Relaxed structures from a DFT study of C on Si's site next to interstitial H in SiC (P63mc)

They can include metastable forms and reference structures, such as a clean host or a free molecule. Learned potentials proposed many of the starting structures, and made any amorphous part.

A periodic cell (C201HSi199, charge -1), relaxed in HSE06:
401
Lattice="15.3642 0 0 -7.6821 13.3058 0 0 0 20.1129" pbc="T T T"
Si 12.3 0 0.003
Si 1.545 2.65 0.02
Si 4.604 2.647 0.022
Si -1.532 2.658 0.005
Si 7.685 2.656 0.003
Si 10.758 2.66 0.001
Si -3.07 5.32 0.001
Si 0.005 5.315 0.003
Si 3.075 5.316 0.006
Si 6.146 5.318 0.007
Si 9.22 5.321 0.003
Si -4.603 7.983 0.003
Si -1.531 7.977 0
Si 1.54 7.98 0.002
Si 4.613 7.981 0.003
Si 7.686 7.986 0.007
Si 0.004 10.642 0.002
Si 3.078 10.643 0.002
Si 6.152 10.645 0.006
Si -6.136 10.656 0.022
Si -7.668 13.304 0.02
Si -4.594 13.297 0.022
Si 1.545 13.304 0
C 6.179 0.007 1.85
C -3.062 10.612 1.85
C 0.022 -0.001 1.91
C 12.304 0 1.887
C 1.548 2.642 1.91
C 4.595 2.641 1.917
C -1.536 2.661 1.888
C 7.685 2.658 1.887
C 10.757 2.661 1.885
C -3.071 5.32 1.885
C 0.006 5.311 1.887
C 3.075 5.314 1.89
C 6.143 5.316 1.893
C 9.219 5.322 1.888
C -4.605 7.982 1.887
C -1.526 7.971 1.882
C 1.543 7.977 1.886
C 4.614 7.98 1.887
C 7.686 7.989 1.893
C 0.009 10.639 1.885
C 3.082 10.642 1.886
C 6.154 10.647 1.89
C -6.136 10.667 1.917
C -4.569 13.282 1.905
C 1.552 13.303 1.882
Si -0.002 1.775 2.531
Si 6.148 1.757 2.517
Si 9.222 1.769 2.515
Si 12.293 1.774 2.517
Si -1.536 4.434 2.517
Si 1.541 4.421 2.523
Si 4.605 4.417 2.524
Si 7.683 4.429 2.516
Si 10.756 4.435 2.515
Si -3.066 7.096 2.515
Si 0.007 7.085 2.516
Si 3.079 7.089 2.517
Si 6.15 7.094 2.518
Si 9.224 7.098 2.516
Si -1.528 9.75 2.52
Si -4.593 9.764 2.517
Si 1.544 9.753 2.515
Si 4.619 9.756 2.517
Si 7.696 9.77 2.524
Si -2.995 12.374 2.515
Si 0.011 12.416 2.52
Si 3.086 12.418 2.516
Si 6.16 12.422 2.523
Si 3.067 1.716 2.581
Si -6.098 12.452 2.581
C -2.748 12.231 4.268
C -0.03 1.791 4.42
C 6.147 1.75 4.405
C 9.223 1.773 4.407
C 12.284 1.778 4.41
C -1.543 4.44 4.41
C 1.535 4.427 4.413
C 4.592 4.39 4.412
C 7.68 4.429 4.407
C 10.751 4.437 4.407
C -3.07 7.093 4.406
C 0.02 7.07 4.406
C 3.085 7.084 4.408
C 6.153 7.092 4.409
C 9.223 7.101 4.407
C -1.488 9.684 4.406
C 1.559 9.744 4.405
C -4.588 9.768 4.405
C 4.626 9.754 4.408
C 7.713 9.796 4.412
C 0.088 12.413 4.406
C 3.106 12.415 4.406
C 6.152 12.424 4.413
C 2.976 1.65 4.514
C -6.087 12.565 4.514
H -4.043 12.979 4.794
Si 12.302 0.003 5.03
Si 4.575 2.585 5.035
Si 7.674 2.649 5.022
Si 10.749 2.664 5.028
Si 13.811 2.671 5.035
Si 0.003 5.312 5.03
Si 3.072 5.307 5.029
Si 6.137 5.303 5.026
Si 9.214 5.325 5.026
Si 12.286 5.326 5.028
Si -4.603 7.996 5.022
Si -1.514 7.95 5.028
Si 1.546 7.973 5.025
Si 4.616 7.979 5.027
Si 7.694 8.001 5.026
Si -3.005 10.625 4.99
Si 0.017 10.635 5.013
Si 3.087 10.641 5.025
Si -6.098 10.712 5.035
Si 6.158 10.653 5.029
Si -1.486 13.257 4.99
Si 1.576 13.303 5.028
Si -0.015 0.026 5.051
Si 1.507 2.661 5.051
C 2.74 0.192 5.169
C 2.973 0.058 6.769
C 9.22 0.003 6.916
C 12.282 0.006 6.919
C 15.331 0.016 6.933
C 1.506 2.681 6.933
C 4.599 2.662 6.912
C 7.676 2.66 6.91
C 10.746 2.665 6.916
C 13.811 2.671 6.923
C -0.009 5.327 6.919
C 3.068 5.322 6.916
C 6.14 5.32 6.912
C 9.213 5.325 6.913
C 12.283 5.327 6.916
C -4.612 7.989 6.91
C -1.538 7.981 6.916
C 1.537 7.982 6.913
C 4.609 7.983 6.915
C 7.681 7.99 6.912
C 0.003 10.643 6.906
C 3.074 10.645 6.913
C 6.143 10.649 6.916
C -6.152 10.653 6.912
C -3.072 10.651 6.891
C -1.542 13.302 6.891
Si 1.502 0.907 7.543
Si 4.57 0.874 7.468
Si 7.669 0.883 7.529
Si 10.747 0.891 7.545
Si 3.059 3.547 7.54
Si 6.137 3.542 7.535
Si 9.209 3.55 7.539
Si 12.278 3.556 7.546
Si -1.544 6.215 7.545
Si 1.531 6.21 7.542
Si 4.605 6.208 7.54
Si 7.676 6.213 7.536
Si 10.749 6.217 7.539
Si -3.076 8.884 7.529
Si -0.002 8.872 7.536
Si 3.072 8.871 7.54
Si 6.144 8.875 7.54
Si 9.219 8.881 7.535
Si -1.541 11.534 7.52
Si 1.534 11.533 7.536
Si 4.606 11.536 7.542
Si 7.676 11.544 7.54
Si -4.617 11.572 7.468
Si 13.808 0.897 7.553
Si -0.019 3.56 7.553
C 1.521 0.896 9.437
C 4.586 0.879 9.389
C 7.674 0.888 9.426
C 10.748 0.891 9.438
C 13.815 0.895 9.445
C 6.138 3.547 9.429
C -0.013 3.555 9.445
C 3.064 3.551 9.433
C 9.211 3.551 9.433
C 12.281 3.554 9.439
C -1.543 6.213 9.438
C 1.531 6.211 9.436
C 4.605 6.211 9.434
C 7.676 6.213 9.431
C 10.749 6.214 9.433
C -3.078 8.877 9.426
C -0.003 8.872 9.431
C 3.07 8.872 9.434
C 6.142 8.874 9.434
C 9.215 8.878 9.429
C -1.537 11.532 9.419
C 1.534 11.533 9.431
C 4.605 11.536 9.436
C 7.675 11.538 9.433
C -4.614 11.556 9.389
Si 3.061 0.007 10.04
Si 6.131 0 10.03
Si 9.21 0.002 10.05
Si 4.599 2.653 10.034
Si 7.674 2.661 10.049
Si -4.613 7.99 10.049
Si -1.543 7.99 10.05
Si -0.005 10.647 10.047
Si -6.144 10.658 10.034
Si -3.081 10.657 10.03
Si 12.283 0.004 10.059
Si 15.355 0.006 10.056
Si 1.526 2.666 10.056
Si 10.747 2.665 10.057
Si 13.817 2.667 10.062
Si -0.007 5.328 10.059
Si 3.068 5.323 10.054
Si 6.141 5.322 10.051
Si 9.213 5.325 10.052
Si 12.284 5.328 10.056
Si 1.532 7.986 10.053
Si 4.606 7.985 10.054
Si 7.68 7.988 10.051
Si 3.069 10.647 10.053
Si 6.143 10.649 10.054
C 3.067 0.003 11.932
C 6.137 0.003 11.926
C 9.214 0.002 11.939
C 12.286 0.002 11.946
C 15.359 0.003 11.944
C 1.531 2.665 11.944
C 4.604 2.658 11.929
C 7.678 2.662 11.938
C 10.75 2.663 11.944
C 13.822 2.664 11.948
C -0.004 5.326 11.946
C 3.07 5.323 11.942
C 6.143 5.323 11.939
C 9.215 5.324 11.94
C 12.287 5.325 11.944
C -4.612 7.987 11.938
C -1.54 7.987 11.939
C 1.534 7.985 11.941
C 4.607 7.985 11.942
C 7.68 7.986 11.939
C -0.004 10.647 11.936
C 3.07 10.646 11.941
C 6.143 10.647 11.942
C -6.145 10.651 11.929
C -3.08 10.65 11.926
Si -0.004 1.776 12.573
Si 3.069 1.775 12.565
Si 6.14 1.774 12.562
Si 9.213 1.775 12.569
Si 12.287 1.776 12.574
Si -1.54 4.438 12.574
Si 1.533 4.437 12.572
Si 4.606 4.433 12.564
Si 7.679 4.436 12.568
Si 10.751 4.438 12.571
Si -3.076 7.1 12.569
Si -0.003 7.1 12.57
Si 3.071 7.097 12.57
Si 6.144 7.097 12.569
Si 9.216 7.099 12.568
Si -4.612 9.762 12.562
Si -1.542 9.762 12.561
Si 1.533 9.76 12.568
Si 4.608 9.759 12.57
Si 7.683 9.761 12.564
Si -6.148 12.422 12.565
Si -3.078 12.422 12.56
Si -0.007 12.422 12.561
Si 3.068 12.42 12.57
Si 6.142 12.421 12.572
C -0.001 1.775 14.466
C 3.072 1.774 14.46
C 6.144 1.774 14.457
C 9.217 1.775 14.461
C 12.29 1.775 14.466
C -1.538 4.436 14.466
C 1.536 4.435 14.465
C 4.609 4.433 14.46
C 7.681 4.436 14.461
C 10.753 4.436 14.463
C -3.074 7.098 14.461
C 0 7.097 14.462
C 3.073 7.096 14.463
C 6.146 7.096 14.463
C 9.217 7.097 14.461
C -4.61 9.759 14.457
C -1.539 9.759 14.456
C 1.536 9.758 14.46
C 4.61 9.758 14.463
C 7.683 9.759 14.46
C -6.146 12.419 14.46
C -3.074 12.42 14.455
C -0.002 12.42 14.456
C 3.072 12.419 14.462
C 6.146 12.419 14.465
Si 0.001 0 15.087
Si 3.073 0 15.083
Si 6.144 0 15.08
Si 9.217 -0.001 15.081
Si 12.291 0 15.086
Si -1.537 2.661 15.088
Si 1.537 2.66 15.087
Si 4.608 2.66 15.084
Si 7.679 2.662 15.082
Si 10.753 2.662 15.085
Si -3.074 5.324 15.085
Si 0 5.322 15.086
Si 3.073 5.321 15.086
Si 6.145 5.321 15.085
Si 9.217 5.323 15.084
Si -4.611 7.985 15.082
Si -1.537 7.985 15.081
Si 1.537 7.983 15.084
Si 4.61 7.983 15.085
Si 7.683 7.985 15.085
Si -6.145 10.646 15.084
Si -3.074 10.646 15.08
Si -0.001 10.645 15.079
Si 3.073 10.644 15.084
Si 6.147 10.645 15.086
C 0.005 -0.001 16.974
C 6.148 -0.001 16.966
C 12.295 -0.001 16.972
C -1.534 2.66 16.974
C 1.54 2.658 16.974
C 4.61 2.659 16.971
C 7.682 2.662 16.968
C 10.755 2.661 16.97
C -3.072 5.322 16.97
C 0.003 5.319 16.972
C 3.075 5.319 16.973
C 6.146 5.32 16.973
C 9.218 5.322 16.971
C -4.611 7.983 16.968
C -1.533 7.981 16.965
C 1.539 7.981 16.97
C 4.612 7.982 16.972
C 7.685 7.984 16.973
C -6.144 10.645 16.971
C -3.071 10.643 16.966
C 0.003 10.643 16.964
C 3.076 10.643 16.97
C 6.15 10.644 16.973
C -4.606 13.304 16.969
C 1.54 13.304 16.965
Si 1.542 0.883 17.609
Si 4.611 0.885 17.603
Si 7.687 0.887 17.594
Si 10.758 0.886 17.6
Si 13.834 0.885 17.606
Si 0.005 3.544 17.606
Si 3.075 3.544 17.607
Si 6.144 3.544 17.606
Si 9.218 3.548 17.601
Si 12.293 3.547 17.601
Si -1.534 6.207 17.6
Si 1.539 6.207 17.602
Si 4.611 6.207 17.603
Si 7.682 6.209 17.603
Si 10.755 6.21 17.601
Si -3.07 8.866 17.594
Si 0.002 8.869 17.598
Si 3.075 8.869 17.601
Si 6.148 8.87 17.603
Si 9.221 8.874 17.606
Si -4.606 11.531 17.603
Si -1.533 11.529 17.596
Si 1.539 11.53 17.598
Si 4.613 11.531 17.602
Si 7.687 11.532 17.607
C 1.549 0.88 19.502
C 4.616 0.882 19.492
C 7.696 0.888 19.478
C 10.763 0.886 19.489
C 13.839 0.884 19.498
C 0.008 3.54 19.498
C 3.075 3.542 19.5
C 6.142 3.541 19.502
C 9.22 3.548 19.491
C 12.295 3.546 19.491
C -1.531 6.202 19.489
C 1.54 6.205 19.493
C 4.611 6.206 19.494
C 7.682 6.209 19.496
C 10.756 6.208 19.491
C -3.067 8.858 19.478
C 0.005 8.867 19.489
C 3.077 8.868 19.492
C 6.149 8.87 19.494
C 9.223 8.877 19.502
C -4.602 11.528 19.492
C -1.529 11.527 19.482
C 1.542 11.529 19.489
C 4.615 11.531 19.493
C 7.689 11.532 19.5
Si 6.162 0.001 20.103
Si -3.065 10.63 20.103

A periodic cell (C201HSi199, charge +1), relaxed in DD-r2SCAN (15.1% exact exchange):
401
Lattice="15.3472 0 0 -7.6736 13.2911 0 0 0 20.0951" pbc="T T T"
Si 1.543 2.648 0.01
Si 4.599 2.644 0.016
Si -1.532 2.657 0
Si 7.677 2.654 -0.001
Si 0.006 5.309 -0.001
Si 3.073 5.312 0.001
Si 6.138 5.313 0.005
Si 9.21 5.316 0.001
Si -4.599 7.974 -0.001
Si 4.608 7.972 0
Si 7.677 7.977 0.005
Si -6.13 10.645 0.016
Si 6.145 10.632 0.001
Si -7.661 13.289 0.01
Si -4.586 13.281 -0.001
Si 4.613 13.289 -0.001
C 0.022 0.003 1.91
C 12.293 0 1.886
C 1.543 2.637 1.91
C 4.586 2.631 1.926
C -1.537 2.659 1.887
C 7.673 2.652 1.886
C 10.744 2.658 1.884
C -3.069 5.316 1.884
C 0.008 5.303 1.886
C 3.073 5.306 1.888
C 6.135 5.308 1.893
C 9.208 5.317 1.886
C -4.599 7.978 1.886
C -1.522 7.958 1.877
C 1.544 7.965 1.883
C 4.61 7.971 1.885
C 7.679 7.982 1.893
C -3.046 10.604 1.856
C 0.017 10.623 1.877
C 3.082 10.629 1.883
C 6.15 10.635 1.889
C -6.124 10.662 1.926
C -4.561 13.266 1.897
C -1.498 13.285 1.856
C 1.556 13.289 1.877
Si 3.052 1.712 2.549
Si -0.011 1.779 2.519
Si 6.144 1.756 2.511
Si 9.212 1.768 2.509
Si 12.276 1.773 2.512
Si -1.536 4.432 2.512
Si 1.542 4.418 2.513
Si 4.6 4.414 2.521
Si 7.674 4.426 2.512
Si 10.743 4.431 2.511
Si -3.064 7.087 2.509
Si 0.012 7.076 2.509
Si 3.077 7.081 2.512
Si 6.143 7.086 2.515
Si 9.212 7.09 2.512
Si -1.511 9.725 2.499
Si 1.551 9.738 2.508
Si 4.615 9.744 2.512
Si -4.587 9.751 2.511
Si 7.686 9.759 2.521
Si -3.001 12.366 2.462
Si 0.031 12.396 2.499
Si 3.086 12.401 2.509
Si 6.153 12.405 2.513
Si -6.095 12.45 2.549
C -2.847 12.276 4.308
C 6.129 1.747 4.403
C -0.034 1.792 4.414
C 9.204 1.769 4.401
C 12.267 1.775 4.404
C -1.542 4.438 4.404
C 1.544 4.408 4.406
C 4.582 4.38 4.41
C 7.669 4.425 4.403
C 10.738 4.433 4.403
C -3.069 7.094 4.401
C 0.017 7.067 4.401
C 3.08 7.075 4.404
C 6.144 7.086 4.405
C 9.211 7.095 4.403
C -1.491 9.702 4.39
C 1.558 9.733 4.399
C 4.621 9.744 4.404
C -4.587 9.768 4.403
C 7.706 9.791 4.41
C 0.061 12.389 4.39
C 3.097 12.401 4.401
C 6.162 12.408 4.406
C 2.984 1.569 4.527
C -6.005 12.58 4.527
H -3.727 12.785 4.662
Si 12.284 0.006 5.028
Si 7.667 2.654 5.022
Si 10.732 2.662 5.025
Si 13.781 2.677 5.032
Si -0.002 5.308 5.028
Si 3.072 5.306 5.03
Si 6.133 5.3 5.026
Si 9.204 5.319 5.024
Si 12.269 5.324 5.025
Si -4.604 7.982 5.022
Si -1.517 7.952 5.021
Si 1.546 7.964 5.023
Si 4.61 7.971 5.026
Si 7.684 7.988 5.026
Si -3.009 10.579 5.006
Si 0.027 10.617 5.015
Si 3.084 10.628 5.023
Si 6.149 10.636 5.03
Si -1.458 13.265 5.006
Si 1.564 13.287 5.021
Si 15.307 0.049 5.059
Si 4.585 2.599 5.055
Si 1.472 2.668 5.059
Si -6.097 10.679 5.055
C 2.628 0.255 5.212
C 2.983 0.05 6.687
C 9.201 0.001 6.905
C 12.266 0.004 6.91
C 15.314 0.013 6.923
C 1.507 2.68 6.923
C 4.593 2.67 6.914
C 7.664 2.659 6.904
C 10.733 2.662 6.908
C 13.796 2.668 6.915
C -0.009 5.325 6.91
C 3.062 5.319 6.911
C 6.132 5.317 6.907
C 9.201 5.321 6.907
C 12.269 5.323 6.908
C -4.61 7.982 6.904
C -1.539 7.98 6.905
C 1.533 7.975 6.907
C 4.602 7.976 6.909
C 7.669 7.981 6.907
C -3.074 10.647 6.886
C 0 10.633 6.899
C 3.068 10.634 6.907
C 6.133 10.638 6.911
C 9.193 10.636 6.914
C -1.549 13.288 6.885
Si 1.469 0.924 7.542
Si 4.579 0.899 7.47
Si 7.664 0.889 7.532
Si 10.73 0.891 7.54
Si 6.137 3.55 7.539
Si 9.2 3.548 7.537
Si 3.057 3.558 7.545
Si 12.261 3.554 7.543
Si -1.545 6.211 7.54
Si 1.528 6.208 7.541
Si 4.6 6.206 7.54
Si 7.667 6.206 7.535
Si 10.735 6.208 7.537
Si -3.077 8.867 7.532
Si -0.002 8.863 7.534
Si 3.067 8.862 7.538
Si 6.134 8.863 7.54
Si 9.203 8.859 7.539
Si -4.628 11.534 7.47
Si -1.536 11.52 7.525
Si 1.532 11.52 7.534
Si 4.596 11.522 7.541
Si 7.655 11.523 7.545
Si 13.78 0.899 7.553
Si -0.028 3.566 7.553
C 1.53 0.889 9.414
C 4.578 0.878 9.374
C 7.664 0.888 9.419
C 10.735 0.89 9.427
C 13.801 0.894 9.435
C 3.06 3.549 9.425
C 6.131 3.545 9.424
C 9.2 3.548 9.425
C -0.012 3.551 9.435
C 12.268 3.55 9.43
C -1.542 6.208 9.427
C 1.528 6.205 9.428
C 4.599 6.205 9.427
C 7.667 6.206 9.424
C 10.736 6.208 9.425
C -3.076 8.868 9.419
C -0.004 8.863 9.423
C 3.066 8.863 9.427
C 6.134 8.864 9.427
C 9.204 8.867 9.424
C -4.611 11.545 9.374
C -1.537 11.52 9.412
C 1.531 11.521 9.423
C 4.598 11.523 9.428
C 7.664 11.525 9.425
Si 3.063 0.004 10.036
Si 6.126 0 10.026
Si 9.2 0.002 10.046
Si 15.334 0.002 10.049
Si 1.526 2.668 10.049
Si 4.594 2.656 10.032
Si 7.667 2.66 10.047
Si 6.133 5.319 10.049
Si 9.202 5.32 10.048
Si -1.54 7.981 10.046
Si 1.53 7.978 10.049
Si 7.669 7.978 10.049
Si 10.738 7.98 10.047
Si -6.142 10.643 10.032
Si -3.076 10.643 10.026
Si -0.003 10.635 10.043
Si 3.064 10.635 10.049
Si 12.267 0.003 10.054
Si 10.734 2.662 10.051
Si 13.8 2.665 10.058
Si -0.008 5.324 10.054
Si 3.064 5.323 10.051
Si 12.27 5.322 10.051
Si 4.6 7.977 10.05
Si 6.131 10.635 10.051
C -0.003 0.004 11.929
C 3.064 0.003 11.918
C 6.129 0.004 11.914
C 9.203 0.002 11.928
C 12.273 0.002 11.935
C 1.529 2.659 11.929
C 4.599 2.654 11.918
C 7.669 2.66 11.929
C 10.738 2.661 11.933
C 13.807 2.662 11.937
C -0.005 5.32 11.935
C 3.066 5.317 11.932
C 6.136 5.317 11.931
C 9.204 5.319 11.931
C 12.273 5.32 11.933
C -1.539 7.978 11.928
C 1.532 7.976 11.931
C 4.602 7.976 11.933
C 7.671 7.977 11.931
C 10.74 7.978 11.929
C -6.138 10.639 11.918
C -3.078 10.639 11.914
C -0.005 10.635 11.926
C 3.066 10.635 11.931
C 6.136 10.636 11.932
Si -0.005 1.775 12.563
Si 3.066 1.773 12.556
Si 6.134 1.773 12.553
Si 9.204 1.774 12.56
Si 12.272 1.775 12.564
Si -1.54 4.434 12.564
Si 1.531 4.433 12.562
Si 4.601 4.429 12.556
Si 7.671 4.432 12.56
Si 10.739 4.433 12.562
Si -3.073 7.092 12.56
Si -0.003 7.092 12.561
Si 3.067 7.09 12.562
Si 6.137 7.09 12.562
Si 9.206 7.091 12.56
Si 1.531 9.749 12.559
Si 4.602 9.748 12.562
Si 7.673 9.75 12.556
Si -4.607 9.75 12.553
Si -1.54 9.751 12.552
Si -6.142 12.408 12.556
Si -3.074 12.408 12.551
Si -0.006 12.408 12.552
Si 3.065 12.406 12.561
Si 6.135 12.407 12.562
C 3.069 1.771 14.446
C 6.137 1.772 14.445
C 9.206 1.773 14.45
C 4.604 4.428 14.447
C 7.673 4.431 14.45
C -3.071 7.09 14.45
C 0 7.089 14.45
C 9.207 7.089 14.45
C -4.605 9.748 14.445
C -1.537 9.748 14.443
C 1.535 9.747 14.448
C 7.675 9.748 14.447
C -6.139 12.406 14.446
C -3.071 12.406 14.442
C -0.002 12.406 14.443
C 3.069 12.405 14.45
C -0.001 1.773 14.452
C 12.276 1.773 14.453
C -1.536 4.431 14.453
C 1.534 4.429 14.451
C 10.741 4.431 14.451
C 3.07 7.087 14.451
C 6.14 7.088 14.452
C 4.605 9.747 14.451
C 6.14 12.406 14.451
Si 0.001 0 15.073
Si 3.07 0 15.068
Si 6.138 0 15.066
Si 9.208 0 15.067
Si 12.278 0.001 15.072
Si -1.536 2.659 15.074
Si 1.535 2.657 15.073
Si 4.604 2.657 15.07
Si 7.672 2.659 15.07
Si 10.741 2.659 15.072
Si -3.071 5.318 15.072
Si 0 5.316 15.072
Si 3.07 5.315 15.072
Si 6.139 5.315 15.072
Si 9.207 5.317 15.072
Si -4.606 7.976 15.07
Si -1.535 7.975 15.067
Si 1.535 7.974 15.07
Si 4.605 7.974 15.072
Si 7.675 7.976 15.072
Si -6.138 10.634 15.07
Si -3.07 10.633 15.066
Si 0 10.633 15.064
Si 3.07 10.633 15.07
Si 6.141 10.633 15.072
C 0.004 10.63 16.949
C 0.005 -0.001 16.959
C 6.142 -0.001 16.951
C 12.283 -0.001 16.957
C -1.532 2.657 16.96
C 1.538 2.654 16.959
C 4.605 2.655 16.956
C 7.673 2.659 16.955
C 10.744 2.658 16.956
C -3.069 5.316 16.956
C 0.003 5.312 16.957
C 3.072 5.312 16.958
C 6.14 5.313 16.96
C 9.208 5.317 16.957
C -4.605 7.975 16.955
C -1.531 7.972 16.951
C 1.538 7.972 16.954
C 4.607 7.973 16.957
C 7.677 7.975 16.96
C -6.136 10.633 16.956
C -3.067 10.63 16.951
C 3.074 10.631 16.954
C 6.144 10.633 16.958
C -4.6 13.289 16.955
C 1.539 13.289 16.951
Si 1.541 0.882 17.587
Si 4.609 0.884 17.581
Si 7.68 0.886 17.576
Si 10.748 0.885 17.581
Si 13.818 0.884 17.587
Si 0.004 3.54 17.587
Si 3.072 3.54 17.587
Si 6.137 3.541 17.589
Si 9.209 3.544 17.584
Si 12.279 3.544 17.584
Si -1.532 6.199 17.581
Si 1.538 6.199 17.583
Si 4.606 6.2 17.585
Si 7.674 6.202 17.587
Si 10.743 6.202 17.584
Si -3.066 8.855 17.576
Si 0.004 8.858 17.578
Si 3.073 8.859 17.583
Si 6.142 8.86 17.585
Si 9.211 8.864 17.589
Si -4.6 11.516 17.581
Si -1.529 11.516 17.575
Si 1.539 11.517 17.579
Si 4.608 11.518 17.583
Si 7.679 11.519 17.588
C 1.549 0.878 19.486
C 4.615 0.88 19.476
C 7.688 0.886 19.464
C 10.753 0.885 19.472
C 13.825 0.883 19.482
C 0.009 3.535 19.482
C 3.073 3.537 19.484
C 6.134 3.536 19.488
C 9.209 3.544 19.476
C 12.281 3.542 19.475
C -1.529 6.194 19.472
C 1.54 6.196 19.475
C 4.606 6.199 19.477
C 7.674 6.203 19.48
C 10.744 6.202 19.476
C -3.062 8.849 19.464
C 0.007 8.854 19.47
C 3.075 8.858 19.474
C 6.143 8.861 19.477
C 9.213 8.869 19.488
C -4.593 11.513 19.476
C -1.524 11.513 19.464
C 1.544 11.516 19.47
C 4.612 11.518 19.475
C 7.682 11.52 19.484
Si 10.746 2.657 20.093
Si -3.067 5.315 20.093
Si -1.527 7.965 20.087
Si 1.541 7.969 20.092
Si -3.055 10.616 20.076
Si 0.011 10.627 20.086
Si 3.077 10.63 20.092
Si -1.513 13.287 20.076
Si 1.547 13.289 20.087
